Relaxed surfaces of MoC2Zr4N2Nb (Pmma)

Miller indices refer to the conventional cell with roughly a = 4.7 Å, b = 4.7 Å, c = 12.4 Å. A slab's termination, or an adsorbate's site, needn't be the most stable one. Unless it was free, the lattice is the bulk crystal's, which may come from another functional.

A (001) slab (4 C, 2 Mo, 4 N, 2 Nb and 8 Zr atoms), relaxed in r2SCAN:
20
Lattice="4.6808 0 0 0 4.6762 0 0 0 25.1765" pbc="T T F"
N 3.511 0 7.526
N 1.17 2.338 7.527
Zr 3.511 2.338 7.631
Zr 1.17 0 7.651
C 1.17 0 9.782
C 3.511 2.338 9.751
Zr 3.511 0 9.87
Zr 1.17 2.338 9.868
Mo 1.17 0 11.941
Nb 3.511 2.338 11.973
Mo 3.511 0 13.236
Nb 1.17 2.338 13.204
Zr 1.17 0 15.306
Zr 3.511 2.338 15.308
C 3.511 0 15.394
C 1.17 2.338 15.425
Zr 3.511 0 17.525
Zr 1.17 2.338 17.545
N 3.511 2.338 17.65
N 1.17 0 17.651
